Relaxed structures from a DFT study of W at the Σ9 (221)[1-10] symmetric tilt grain boundary in fcc Cu

They can include metastable forms and reference structures, such as a clean host or a free molecule. Learned potentials proposed many of the starting structures, and made any amorphous part.

A periodic cell (Cu159W), relaxed in r2SCAN with the first 24 atoms held:
160
Lattice="5.0567 7.5851 0 -5.0567 7.5851 0 0 0 24.3459" pbc="T T T"
Cu 0 0.867 0.545
Cu -2.528 8.452 0.545
Cu 0 8.452 0.545
Cu 2.528 8.452 0.545
Cu -1.264 2.915 1.049
Cu 1.264 2.915 1.049
Cu -1.264 10.5 1.049
Cu 1.264 10.5 1.049
Cu -2.529 5.087 1.557
Cu 0 5.087 1.557
Cu 2.529 5.087 1.557
Cu 0 12.672 1.557
Cu -3.793 8.88 22.789
Cu -1.264 8.88 22.789
Cu 1.264 8.88 22.789
Cu 3.793 8.88 22.789
Cu -2.529 6.708 23.297
Cu 0 6.707 23.297
Cu 2.529 6.708 23.297
Cu 0 14.293 23.297
Cu -1.264 4.66 23.801
Cu 1.264 4.66 23.801
Cu -1.264 12.245 23.801
Cu 1.264 12.245 23.801
Cu -3.788 7.138 2.215
Cu -1.26 7.138 2.215
Cu 1.268 7.139 2.217
Cu 3.796 7.139 2.219
Cu 0.007 1.668 2.858
Cu -2.521 9.251 2.856
Cu 0.009 9.253 2.857
Cu 2.536 9.255 2.855
Cu -1.255 3.804 3.383
Cu 1.275 3.806 3.377
Cu -1.258 11.39 3.378
Cu 1.274 11.389 3.383
Cu -2.518 5.894 3.989
Cu 0.01 5.894 3.987
Cu 2.537 5.893 3.98
Cu 0.01 13.479 3.988
Cu -3.78 7.98 4.619
Cu -1.25 7.981 4.619
Cu 1.278 7.986 4.618
Cu 3.805 7.986 4.618
Cu 0.023 2.528 5.18
Cu -2.512 10.107 5.182
Cu 0.009 10.114 5.179
Cu 2.544 10.114 5.187
Cu -1.247 4.631 5.771
Cu 1.278 4.627 5.762
Cu -1.244 12.213 5.763
Cu 1.283 12.215 5.772
Cu -2.507 6.716 6.401
Cu 0.017 6.719 6.396
Cu 2.55 6.705 6.387
Cu 0.026 14.304 6.4
Cu -3.763 8.827 6.975
Cu -1.25 8.828 6.975
Cu 1.279 8.831 6.975
Cu 3.821 8.829 6.975
Cu 0.017 3.357 7.542
Cu 0.027 10.942 7.542
Cu -2.506 10.953 7.537
Cu 2.551 10.953 7.556
Cu 1.268 5.434 8.177
Cu -1.247 5.454 8.185
Cu -1.216 13.019 8.18
Cu 1.299 13.037 8.185
Cu -4.997 7.548 8.797
Cu -2.502 7.548 8.79
Cu -0.008 7.547 8.792
W 2.554 7.545 8.85
Cu -1.22 2.134 9.335
Cu 1.299 2.112 9.309
Cu -1.246 9.698 9.309
Cu 1.274 9.72 9.335
Cu -2.498 4.231 9.966
Cu 0.032 4.233 9.957
Cu 2.557 4.221 9.951
Cu 0.028 11.818 9.957
Cu -3.758 6.273 10.64
Cu -1.24 6.272 10.641
Cu 1.285 6.25 10.689
Cu 3.831 6.248 10.688
Cu 0.036 0.868 11.129
Cu -2.493 8.455 11.115
Cu 0.034 8.452 11.125
Cu 2.564 8.491 11.23
Cu -1.216 2.946 11.641
Cu 1.301 2.915 11.632
Cu -1.233 10.5 11.633
Cu 1.285 10.53 11.643
Cu -2.505 6.739 12.734
Cu 0.01 6.733 12.75
Cu 2.551 6.707 12.762
Cu 0.037 14.318 12.751
Cu -1.245 4.682 13.231
Cu 1.278 4.667 13.226
Cu -1.232 12.252 13.227
Cu 1.291 12.267 13.233
Cu 0.027 2.495 13.741
Cu -2.501 10.088 13.739
Cu 0.028 10.082 13.742
Cu 2.557 10.086 13.733
Cu -3.769 8.037 14.414
Cu -1.241 8.037 14.413
Cu 1.291 8.035 14.409
Cu 3.813 8.035 14.409
Cu -2.507 5.914 15.045
Cu 0.024 5.91 15.047
Cu 0.017 13.496 15.049
Cu 2.549 5.904 15.051
Cu -1.241 3.779 15.565
Cu 1.282 3.772 15.566
Cu -1.241 11.357 15.567
Cu 1.284 11.364 15.565
Cu 0.017 1.686 16.18
Cu -2.509 9.274 16.177
Cu 0.022 9.271 16.179
Cu 2.548 9.277 16.176
Cu -3.776 7.178 16.805
Cu -1.246 7.178 16.804
Cu 1.281 7.178 16.806
Cu 3.809 7.179 16.806
Cu -2.512 5.05 17.374
Cu 2.544 5.047 17.371
Cu 0.018 5.051 17.375
Cu 0.015 12.635 17.375
Cu -1.248 2.945 17.956
Cu 1.278 2.942 17.958
Cu -1.249 10.527 17.958
Cu 1.279 10.529 17.955
Cu 0.012 0.853 18.584
Cu -2.516 8.439 18.579
Cu 0.013 8.439 18.582
Cu 2.541 8.44 18.579
Cu -3.782 6.33 19.162
Cu -1.252 6.331 19.162
Cu 1.277 6.33 19.162
Cu 3.802 6.33 19.162
Cu -2.518 4.202 19.732
Cu 0.011 4.203 19.733
Cu 2.538 4.203 19.732
Cu 0.01 11.788 19.732
Cu -1.257 2.111 20.36
Cu 1.271 2.11 20.363
Cu -1.257 9.695 20.363
Cu 1.272 9.696 20.361
Cu 0.004 0.018 20.965
Cu -2.522 7.604 20.965
Cu 0.008 7.603 20.966
Cu 2.535 7.606 20.965
Cu -1.259 5.467 21.489
Cu 1.27 5.468 21.49
Cu -1.259 13.053 21.49
Cu 1.269 13.052 21.489
Cu 0.002 3.349 22.131
Cu -2.526 10.935 22.132
Cu 0.002 10.934 22.132
Cu 2.531 10.934 22.133

A periodic cell (Cu159W), relaxed in r2SCAN with the first 24 atoms held:
160
Lattice="5.0567 7.5851 0 -5.0567 7.5851 0 0 0 24.3459" pbc="T T T"
Cu 0 0.867 0.545
Cu -2.528 8.452 0.545
Cu 0 8.452 0.545
Cu 2.528 8.452 0.545
Cu -1.264 2.915 1.049
Cu 1.264 2.915 1.049
Cu -1.264 10.5 1.049
Cu 1.264 10.5 1.049
Cu -2.529 5.087 1.557
Cu 0 5.087 1.557
Cu 2.529 5.087 1.557
Cu 0 12.672 1.557
Cu -3.793 8.88 22.789
Cu -1.264 8.88 22.789
Cu 1.264 8.88 22.789
Cu 3.793 8.88 22.789
Cu -2.529 6.708 23.297
Cu 0 6.707 23.297
Cu 2.529 6.708 23.297
Cu 0 14.293 23.297
Cu -1.264 4.66 23.801
Cu 1.264 4.66 23.801
Cu -1.264 12.245 23.801
Cu 1.264 12.245 23.801
Cu -3.79 7.145 2.218
Cu -1.26 7.145 2.219
Cu 1.267 7.144 2.214
Cu 3.795 7.143 2.213
Cu 0.008 1.679 2.859
Cu -2.522 9.262 2.859
Cu 0.005 9.264 2.859
Cu 2.535 9.265 2.855
Cu -1.258 3.815 3.385
Cu 1.272 3.815 3.384
Cu -1.258 11.399 3.384
Cu 1.27 11.4 3.385
Cu -2.521 5.911 3.982
Cu 0.008 5.909 3.988
Cu 2.536 5.907 3.986
Cu 0.008 13.493 3.987
Cu -3.782 8.003 4.625
Cu -1.253 8.003 4.626
Cu 1.276 8.002 4.614
Cu 3.802 8.002 4.613
Cu 0.014 2.544 5.189
Cu -2.516 10.127 5.192
Cu 0.01 10.129 5.191
Cu 2.541 10.129 5.188
Cu -1.253 4.66 5.765
Cu 1.28 4.653 5.77
Cu -1.251 12.238 5.77
Cu 1.28 12.246 5.765
Cu 0.017 6.749 6.395
Cu 2.545 6.746 6.39
Cu -2.513 6.756 6.402
Cu 0.015 14.334 6.394
Cu -3.773 8.853 6.996
Cu -1.25 8.854 6.997
Cu 1.28 8.85 6.976
Cu 3.811 8.851 6.976
Cu 0.019 3.393 7.542
Cu 0.018 10.976 7.543
Cu 2.546 10.987 7.538
Cu -2.51 10.972 7.557
Cu -1.247 5.507 8.163
Cu 1.285 5.492 8.166
Cu -1.242 13.077 8.165
Cu 1.289 13.091 8.162
Cu -5.04 7.586 8.789
Cu -2.505 7.601 8.847
Cu 0.031 7.586 8.792
Cu 2.552 7.576 8.782
Cu -1.248 2.133 9.299
Cu 1.295 9.718 9.299
Cu 1.294 2.117 9.355
Cu -1.248 9.701 9.357
Cu -2.503 4.265 9.924
Cu 0.011 4.254 9.906
Cu 2.555 4.259 9.931
Cu 0.041 11.839 9.906
Cu -3.768 6.307 10.601
Cu -1.232 6.307 10.603
Cu 1.293 6.291 10.608
Cu 3.82 6.292 10.607
Cu 0 0.901 11.141
Cu 0.059 8.49 11.144
Cu 2.558 8.462 11.108
W -2.499 8.502 11.418
Cu -1.262 2.952 11.604
Cu 1.227 3.054 11.624
Cu 1.321 10.537 11.604
Cu -1.168 10.638 11.625
Cu 0.006 6.679 12.697
Cu 2.553 6.722 12.711
Cu 0.043 14.261 12.696
Cu -2.503 6.473 12.757
Cu -1.19 4.572 13.302
Cu 1.306 4.69 13.287
Cu 1.242 12.157 13.302
Cu -1.256 12.273 13.287
Cu 0.037 2.437 13.713
Cu 0.015 10.022 13.714
Cu 2.554 10.023 13.727
Cu -2.503 10.07 13.674
Cu -3.738 7.987 14.323
Cu -1.273 7.988 14.325
Cu 1.275 7.988 14.394
Cu 3.828 7.988 14.394
Cu -2.506 5.845 15.077
Cu 0.013 5.897 15.053
Cu 2.549 5.906 15.061
Cu 0.029 13.481 15.052
Cu -1.236 3.72 15.589
Cu 1.288 3.749 15.568
Cu -1.249 11.334 15.569
Cu 1.274 11.305 15.589
Cu 0.032 1.642 16.149
Cu -2.51 9.241 16.133
Cu 0.005 9.227 16.151
Cu 2.547 9.226 16.165
Cu -3.772 7.158 16.789
Cu -1.253 7.159 16.792
Cu 1.276 7.154 16.81
Cu 3.815 7.154 16.809
Cu -2.513 5.019 17.386
Cu 0.013 5.027 17.378
Cu 2.543 5.029 17.374
Cu 0.017 12.612 17.379
Cu 1.279 2.915 17.943
Cu -1.251 10.5 17.944
Cu -1.25 2.908 17.955
Cu 1.278 10.494 17.955
Cu 0.014 0.834 18.577
Cu -2.517 8.42 18.566
Cu 0.011 8.418 18.578
Cu 2.541 8.416 18.581
Cu -3.78 6.315 19.159
Cu -1.254 6.315 19.16
Cu 1.273 6.312 19.163
Cu 3.806 6.312 19.162
Cu -2.519 4.184 19.734
Cu 0.01 4.182 19.728
Cu 2.538 4.185 19.724
Cu 0.01 11.767 19.729
Cu -1.257 2.096 20.363
Cu 1.272 2.096 20.357
Cu -1.259 9.681 20.357
Cu 1.271 9.681 20.364
Cu -5.05 7.593 20.964
Cu -2.522 7.596 20.963
Cu 0.005 7.593 20.965
Cu 2.534 7.591 20.965
Cu -1.259 5.459 21.488
Cu 1.269 5.458 21.487
Cu -1.259 13.043 21.488
Cu 1.268 13.046 21.488
Cu 0.004 3.344 22.131
Cu -2.526 10.931 22.128
Cu 0.001 10.929 22.132
Cu 2.531 10.93 22.133

A periodic cell (Cu159W), relaxed in r2SCAN with the first 24 atoms held:
160
Lattice="5.0567 7.5851 0 -5.0567 7.5851 0 0 0 24.3459" pbc="T T T"
Cu 0 0.867 0.545
Cu -2.528 8.452 0.545
Cu 0 8.452 0.545
Cu 2.528 8.452 0.545
Cu -1.264 2.915 1.049
Cu 1.264 2.915 1.049
Cu -1.264 10.5 1.049
Cu 1.264 10.5 1.049
Cu -2.529 5.087 1.557
Cu 0 5.087 1.557
Cu 2.529 5.087 1.557
Cu 0 12.672 1.557
Cu -3.793 8.88 22.789
Cu -1.264 8.88 22.789
Cu 1.264 8.88 22.789
Cu 3.793 8.88 22.789
Cu -2.529 6.708 23.297
Cu 0 6.707 23.297
Cu 2.529 6.708 23.297
Cu 0 14.293 23.297
Cu -1.264 4.66 23.801
Cu 1.264 4.66 23.801
Cu -1.264 12.245 23.801
Cu 1.264 12.245 23.801
Cu -3.79 7.137 2.214
Cu -1.261 7.135 2.21
Cu 1.268 7.137 2.214
Cu 3.796 7.136 2.211
Cu 0.007 1.667 2.855
Cu -2.52 9.247 2.854
Cu 0.007 9.248 2.854
Cu 2.536 9.252 2.855
Cu -1.256 3.798 3.384
Cu 1.273 3.796 3.382
Cu -1.256 11.382 3.368
Cu 1.272 11.382 3.383
Cu -2.518 5.886 3.983
Cu 0.009 5.887 3.983
Cu 2.537 5.886 3.979
Cu 0.011 13.471 3.981
Cu -3.779 7.975 4.612
Cu -1.251 7.969 4.614
Cu 1.277 7.975 4.612
Cu 3.806 7.977 4.608
Cu 0.016 2.517 5.186
Cu -2.509 10.098 5.174
Cu 0.01 10.098 5.174
Cu 2.544 10.102 5.186
Cu -1.249 12.202 5.746
Cu -1.247 4.622 5.771
Cu 1.28 4.621 5.767
Cu 1.282 12.206 5.769
Cu -2.511 6.703 6.394
Cu 0.022 6.704 6.394
Cu 2.548 6.707 6.379
Cu 0.019 14.293 6.379
Cu -3.771 8.806 6.966
Cu -1.244 8.799 6.969
Cu 1.285 8.808 6.966
Cu 3.814 8.817 6.966
Cu 0.023 3.353 7.548
Cu -2.51 10.922 7.519
Cu 0.025 10.923 7.519
Cu 2.551 10.938 7.548
Cu -1.238 13.007 8.136
Cu -1.238 5.449 8.181
Cu 1.286 5.448 8.176
Cu 1.295 13.033 8.179
Cu -2.503 7.532 8.79
Cu 0.028 7.532 8.79
Cu 2.568 7.518 8.776
Cu 0.014 15.102 8.776
Cu -1.235 2.087 9.308
Cu 1.282 2.061 9.293
Cu 1.303 9.646 9.294
Cu -1.236 9.656 9.292
Cu 2.528 4.147 9.896
Cu -2.485 4.199 9.949
Cu 0.02 4.199 9.949
Cu 0.063 11.732 9.897
Cu 1.268 6.245 10.647
Cu -1.233 6.261 10.629
Cu -3.735 6.243 10.65
W 3.823 6.172 10.686
Cu 0.049 0.856 11.104
Cu 2.55 8.442 11.105
Cu -2.48 8.46 11.125
Cu 0.023 8.461 11.124
Cu -1.229 2.891 11.638
Cu 1.296 2.92 11.625
Cu -1.231 10.546 11.61
Cu 1.301 10.505 11.625
Cu -2.488 6.743 12.743
Cu 0.012 6.742 12.741
Cu 2.522 6.777 12.787
Cu 0.058 14.366 12.787
Cu -1.238 4.671 13.207
Cu 1.295 4.686 13.212
Cu -1.237 12.311 13.19
Cu 1.287 12.274 13.21
Cu 0.039 2.513 13.741
Cu -2.491 10.105 13.729
Cu 0.02 10.107 13.729
Cu 2.547 10.1 13.741
Cu -3.745 8.06 14.442
Cu -1.237 8.054 14.414
Cu 1.269 8.061 14.44
Cu 3.817 8.059 14.439
Cu -2.504 5.918 15.039
Cu 0.023 5.919 15.038
Cu 2.55 5.923 15.059
Cu 0.025 13.509 15.059
Cu -1.241 3.785 15.559
Cu 1.292 3.789 15.558
Cu -1.242 11.378 15.553
Cu 1.282 11.374 15.556
Cu 0.024 1.705 16.185
Cu -2.499 9.295 16.188
Cu 0.013 9.296 16.187
Cu 2.549 9.291 16.185
Cu -3.773 7.189 16.809
Cu -1.245 7.188 16.804
Cu 1.281 7.189 16.81
Cu 3.811 7.189 16.817
Cu -2.51 5.057 17.368
Cu 0.017 5.057 17.368
Cu 2.548 5.055 17.374
Cu 0.016 12.639 17.374
Cu -1.247 2.954 17.96
Cu 1.281 2.953 17.956
Cu -1.248 10.541 17.967
Cu 1.28 10.539 17.956
Cu 0.014 0.863 18.585
Cu -2.515 8.447 18.582
Cu 0.014 8.447 18.581
Cu 2.543 8.449 18.585
Cu -3.78 6.334 19.159
Cu -1.251 6.335 19.161
Cu 1.277 6.335 19.16
Cu 3.805 6.336 19.167
Cu -2.517 4.209 19.733
Cu 0.012 4.209 19.733
Cu 2.538 4.209 19.734
Cu 0.012 11.794 19.734
Cu -1.255 2.117 20.366
Cu 1.273 2.116 20.362
Cu -1.256 9.698 20.364
Cu 1.272 9.702 20.363
Cu 0.008 0.023 20.966
Cu -2.522 7.605 20.964
Cu 0.008 7.606 20.964
Cu 2.535 7.608 20.965
Cu -1.258 5.47 21.491
Cu 1.27 5.472 21.491
Cu -1.258 13.054 21.492
Cu 1.27 13.057 21.49
Cu 0.005 3.35 22.136
Cu -2.525 10.935 22.133
Cu 0.002 10.936 22.133
Cu 2.531 10.937 22.135

A periodic cell (Cu159W), relaxed in r2SCAN with the first 24 atoms held:
160
Lattice="5.0567 7.5851 0 -5.0567 7.5851 0 0 0 24.3459" pbc="T T T"
Cu 0 0.867 0.545
Cu -2.528 8.452 0.545
Cu 0 8.452 0.545
Cu 2.528 8.452 0.545
Cu -1.264 2.915 1.049
Cu 1.264 2.915 1.049
Cu -1.264 10.5 1.049
Cu 1.264 10.5 1.049
Cu -2.529 5.087 1.557
Cu 0 5.087 1.557
Cu 2.529 5.087 1.557
Cu 0 12.672 1.557
Cu -3.793 8.88 22.789
Cu -1.264 8.88 22.789
Cu 1.264 8.88 22.789
Cu 3.793 8.88 22.789
Cu -2.529 6.708 23.297
Cu 0 6.707 23.297
Cu 2.529 6.708 23.297
Cu 0 14.293 23.297
Cu -1.264 4.66 23.801
Cu 1.264 4.66 23.801
Cu -1.264 12.245 23.801
Cu 1.264 12.245 23.801
Cu -3.79 7.139 2.212
Cu -1.26 7.138 2.192
Cu 1.269 7.139 2.213
Cu 3.797 7.141 2.217
Cu 0.007 1.672 2.859
Cu -2.521 9.255 2.852
Cu 0.009 9.255 2.854
Cu 2.538 9.256 2.86
Cu -1.256 3.803 3.383
Cu 1.272 3.807 3.38
Cu -1.256 11.394 3.376
Cu 1.274 11.391 3.38
Cu -2.513 5.9 3.973
Cu 0.005 5.9 3.974
Cu 2.539 5.9 3.985
Cu 0.011 13.485 3.985
Cu -3.78 7.988 4.617
Cu -1.252 7.98 4.593
Cu 1.278 7.988 4.619
Cu 3.807 7.989 4.624
Cu 0.017 2.528 5.192
Cu -2.515 10.116 5.172
Cu 0.016 10.117 5.172
Cu 2.543 10.112 5.192
Cu -1.247 4.636 5.764
Cu 1.273 4.645 5.754
Cu -1.247 12.231 5.759
Cu 1.291 12.229 5.753
Cu -2.511 6.718 6.384
Cu 0.023 6.719 6.383
Cu 2.548 6.726 6.399
Cu 0.022 14.311 6.398
Cu -1.242 8.813 6.933
Cu -3.772 8.834 6.982
Cu 1.289 8.834 6.985
Cu 3.815 8.831 6.987
Cu 0.016 3.381 7.548
Cu -2.518 10.967 7.518
Cu 0.037 10.966 7.517
Cu 2.561 10.967 7.548
Cu -1.238 5.47 8.172
Cu 1.295 5.459 8.174
Cu 1.286 13.044 8.173
Cu -1.237 13.052 8.179
Cu -2.521 7.536 8.786
Cu 0.048 7.536 8.786
Cu 2.566 7.554 8.795
Cu 0.018 15.139 8.795
Cu -1.235 2.116 9.317
Cu 1.26 2.112 9.32
W -1.235 9.695 9.34
Cu 1.328 9.699 9.324
Cu -2.49 4.249 9.96
Cu 0.025 4.25 9.96
Cu 2.544 4.267 9.965
Cu 0.047 11.851 9.965
Cu -3.754 6.313 10.62
Cu -1.232 6.302 10.617
Cu 1.29 6.314 10.62
Cu 3.825 6.293 10.629
Cu 0.024 0.872 11.145
Cu 2.579 8.458 11.145
Cu -2.511 8.461 11.206
Cu 0.058 8.461 11.204
Cu -1.228 2.928 11.626
Cu 1.293 2.929 11.635
Cu 1.308 10.515 11.638
Cu -1.226 10.558 11.693
Cu -2.5 6.658 12.736
Cu 0.02 6.659 12.735
Cu 2.543 6.701 12.727
Cu 0.037 14.285 12.728
Cu -1.239 4.631 13.25
Cu 1.295 4.645 13.256
Cu 1.284 12.23 13.258
Cu -1.239 12.268 13.293
Cu 0.03 2.472 13.734
Cu 2.557 10.056 13.735
Cu -2.498 10.072 13.756
Cu 0.029 10.073 13.759
Cu -3.759 8.01 14.39
Cu -1.24 8.006 14.393
Cu 1.281 8.01 14.389
Cu 3.818 8.005 14.4
Cu -2.501 5.893 15.057
Cu 0.017 5.892 15.056
Cu 2.545 5.906 15.059
Cu 0.029 13.492 15.06
Cu -1.242 3.752 15.576
Cu 1.283 3.759 15.577
Cu -1.242 11.343 15.588
Cu 1.289 11.344 15.578
Cu 0.022 1.664 16.168
Cu -2.507 9.248 16.173
Cu 0.02 9.248 16.172
Cu 2.548 9.249 16.167
Cu -3.772 7.166 16.807
Cu -1.246 7.165 16.81
Cu 1.279 7.165 16.807
Cu 3.81 7.166 16.81
Cu -2.511 5.036 17.38
Cu 0.016 5.036 17.379
Cu 2.547 5.037 17.379
Cu 0.016 12.622 17.379
Cu -1.248 2.925 17.956
Cu 1.28 2.928 17.953
Cu -1.248 10.51 17.961
Cu 1.279 10.512 17.954
Cu 0.014 0.844 18.581
Cu -2.516 8.428 18.584
Cu 0.013 8.428 18.584
Cu 2.541 8.428 18.581
Cu -3.781 6.32 19.162
Cu -1.252 6.32 19.166
Cu 1.277 6.32 19.163
Cu 3.805 6.322 19.165
Cu -2.518 4.191 19.733
Cu 0.011 4.191 19.733
Cu 2.54 4.193 19.733
Cu 0.01 11.778 19.734
Cu -1.256 2.102 20.364
Cu 1.272 2.104 20.362
Cu -1.257 9.688 20.366
Cu 1.272 9.689 20.362
Cu 0.008 0.013 20.966
Cu -2.522 7.597 20.966
Cu 0.007 7.597 20.966
Cu 2.535 7.599 20.966
Cu -1.259 5.462 21.49
Cu 1.27 5.463 21.49
Cu -1.258 13.049 21.491
Cu 1.27 13.048 21.489
Cu 0.002 3.347 22.134
Cu -2.526 10.932 22.134
Cu 0.003 10.932 22.133
Cu 2.531 10.931 22.135

A periodic cell (Cu159W), relaxed in r2SCAN with the first 24 atoms held:
160
Lattice="5.0567 7.5851 0 -5.0567 7.5851 0 0 0 24.3459" pbc="T T T"
Cu 0 0.867 0.545
Cu -2.528 8.452 0.545
Cu 0 8.452 0.545
Cu 2.528 8.452 0.545
Cu -1.264 2.915 1.049
Cu 1.264 2.915 1.049
Cu -1.264 10.5 1.049
Cu 1.264 10.5 1.049
Cu -2.529 5.087 1.557
Cu 0 5.087 1.557
Cu 2.529 5.087 1.557
Cu 0 12.672 1.557
Cu -3.793 8.88 22.789
Cu -1.264 8.88 22.789
Cu 1.264 8.88 22.789
Cu 3.793 8.88 22.789
Cu -2.529 6.708 23.297
Cu 0 6.707 23.297
Cu 2.529 6.708 23.297
Cu 0 14.293 23.297
Cu -1.264 4.66 23.801
Cu 1.264 4.66 23.801
Cu -1.264 12.245 23.801
Cu 1.264 12.245 23.801
Cu -3.788 7.138 2.217
Cu -1.261 7.139 2.218
Cu 1.268 7.139 2.213
Cu 3.796 7.139 2.212
Cu -2.521 9.258 2.849
Cu 0.008 1.669 2.858
Cu 0.007 9.254 2.859
Cu 2.537 9.256 2.859
Cu -1.255 3.804 3.384
Cu 1.273 3.803 3.384
Cu -1.255 11.387 3.386
Cu 1.274 11.388 3.384
Cu -2.519 5.891 3.986
Cu 0.01 5.893 3.984
Cu 2.539 5.893 3.982
Cu 0.01 13.478 3.985
Cu -3.774 7.989 4.612
Cu -1.256 7.989 4.613
Cu 1.279 7.984 4.616
Cu 3.807 7.983 4.615
Cu 0.016 2.526 5.19
Cu -2.514 10.113 5.188
Cu 0.016 10.111 5.192
Cu 2.545 10.112 5.19
Cu -1.246 4.629 5.773
Cu 1.281 4.631 5.769
Cu -1.248 12.217 5.77
Cu 1.279 12.214 5.773
Cu -2.508 6.714 6.391
Cu 0.012 6.721 6.382
Cu 2.549 6.719 6.391
Cu 0.029 14.306 6.383
Cu -3.77 8.827 6.971
Cu -1.243 8.828 6.971
Cu 1.285 8.825 6.976
Cu 3.817 8.825 6.974
Cu 0.02 3.367 7.554
Cu 2.553 10.947 7.552
Cu -2.505 10.953 7.568
Cu 0.029 10.952 7.557
Cu -1.244 5.45 8.183
Cu 1.279 5.459 8.172
Cu -1.228 13.042 8.173
Cu 1.296 13.035 8.183
Cu -2.502 7.544 8.764
Cu 0.026 7.54 8.765
Cu 2.557 7.553 8.777
Cu 0.028 15.126 8.764
Cu -1.239 2.096 9.313
Cu 1.277 2.08 9.314
Cu -1.218 9.666 9.315
Cu 1.299 9.681 9.313
Cu -2.497 4.201 9.96
Cu 0.008 4.213 9.992
Cu 0.054 11.799 9.998
W 2.56 4.215 10.054
Cu -3.75 6.271 10.61
Cu -1.244 6.271 10.611
Cu 1.268 6.314 10.615
Cu 3.852 6.314 10.617
Cu 0.029 0.851 11.101
Cu -2.492 8.411 11.1
Cu 0.045 8.436 11.101
Cu 2.566 8.445 11.116
Cu 1.274 2.825 11.704
Cu -1.239 2.885 11.656
Cu -1.204 10.406 11.703
Cu 1.308 10.47 11.656
Cu -2.506 6.703 12.726
Cu 0.006 6.72 12.722
Cu 2.551 6.702 12.707
Cu 0.039 14.304 12.721
Cu -1.246 4.657 13.233
Cu 1.282 4.664 13.182
Cu -1.238 12.249 13.176
Cu 1.288 12.241 13.233
Cu 0.008 2.501 13.79
Cu -2.501 10.098 13.781
Cu 0.047 10.085 13.791
Cu 2.555 10.079 13.761
Cu -3.77 8.031 14.396
Cu -1.242 8.031 14.396
Cu 1.292 8.013 14.392
Cu 3.811 8.014 14.391
Cu -2.509 5.912 15.039
Cu 0.022 5.904 15.03
Cu 2.549 5.897 15.02
Cu 0.018 13.489 15.03
Cu -1.248 3.779 15.58
Cu 1.281 3.784 15.568
Cu -1.239 11.37 15.568
Cu 1.289 11.366 15.581
Cu 0.017 1.677 16.18
Cu -2.509 9.27 16.174
Cu 0.022 9.262 16.181
Cu 2.547 9.264 16.171
Cu -3.778 7.174 16.798
Cu -1.247 7.174 16.798
Cu 1.281 7.171 16.795
Cu 3.809 7.171 16.794
Cu 0.014 5.049 17.374
Cu -2.512 5.053 17.375
Cu 2.544 5.052 17.366
Cu 0.017 12.635 17.374
Cu -1.249 2.939 17.957
Cu 1.278 2.941 17.953
Cu -1.248 10.526 17.954
Cu 1.279 10.525 17.957
Cu 0.012 0.85 18.581
Cu -2.516 8.438 18.575
Cu 0.012 8.435 18.58
Cu 2.541 8.435 18.574
Cu -3.781 6.33 19.161
Cu -1.253 6.33 19.161
Cu 1.275 6.328 19.157
Cu 3.806 6.328 19.158
Cu -2.518 4.201 19.73
Cu 0.01 4.201 19.732
Cu 2.539 4.202 19.725
Cu 0.011 11.786 19.733
Cu -1.258 2.109 20.361
Cu 1.272 2.11 20.361
Cu -1.258 9.695 20.36
Cu 1.272 9.693 20.36
Cu 0.006 0.017 20.965
Cu -2.522 7.604 20.964
Cu 0.007 7.602 20.965
Cu 2.535 7.601 20.961
Cu -1.259 5.468 21.488
Cu 1.27 5.467 21.488
Cu -1.258 13.051 21.488
Cu 1.27 13.052 21.489
Cu 0.002 3.349 22.132
Cu -2.526 10.936 22.13
Cu 0.002 10.933 22.132
Cu 2.53 10.935 22.131
